Relaxed surfaces of YF3BrSiH (P2/m)

Miller indices refer to the conventional cell with roughly a = 8.1 Å, b = 4.3 Å, c = 16.4 Å, beta = 97.1°. A slab's termination, or an adsorbate's site, needn't be the most stable one. Unless it was free, the lattice is the bulk crystal's, which may come from another functional.

A (001) slab (4 Br, 12 F, 4 H, 4 Si and 4 Y atoms), relaxed in r2SCAN with the first 6 atoms held:
28
Lattice="4.241 0 0 0 8.101 0 0 0 29.004" pbc="T T F"
F 2.12 3.037 12.748
F 2.12 7.09 12.749
Y 0 3.037 13.038
Y 0 7.089 13.039
Br 0 1.013 15.056
Br 0 5.063 15.054
Br 0 3.038 7.649
Br 0 7.088 7.649
Y 0 1.013 9.667
Y 0 5.063 9.667
F 2.12 1.013 9.955
F 2.12 5.063 9.955
F 0 3.038 10.682
F 0 7.088 10.682
F 0 1.013 12.023
F 0 5.063 12.024
F 2.12 3.822 17.745
F 2.12 6.387 17.725
H 0 2.253 18.259
H 0 7.959 18.268
Si 2.12 5.112 18.691
Si 0 1.059 19.14
Si 0 5.118 19.866
Si 2.12 1.065 20.314
H 0 3.924 20.747
H 0 6.315 20.744
F 2.12 2.35 21.264
F 2.12 7.893 21.28

A (001) slab (4 Br, 12 F, 4 H, 4 Si and 4 Y atoms), relaxed in r2SCAN:
28
Lattice="4.241 0 0 0 8.101 0 0 0 33.9789" pbc="T T F"
H 0 7.492 7.811
F 2.12 2.004 9.034
Si 0 7.658 9.292
Si 2.12 0.613 9.817
H 0 6.295 9.885
F 2.12 0.973 11.371
Br 0 3.052 13.291
Br 0 7.074 13.286
Y 0 1.015 15.299
Y 0 5.061 15.309
F 2.12 1.008 15.587
F 2.12 5.068 15.602
F 0 3.035 16.32
F 0 7.091 16.316
F 0 1.01 17.663
F 0 5.066 17.659
F 2.12 3.033 18.377
F 2.12 7.093 18.392
Y 0 3.04 18.669
Y 0 7.086 18.68
Br 0 1.027 20.693
Br 0 5.049 20.688
F 2.12 7.128 22.608
H 0 1.806 24.094
Si 2.12 7.488 24.162
Si 0 0.443 24.687
F 2.12 6.097 24.945
H 0 0.609 26.168
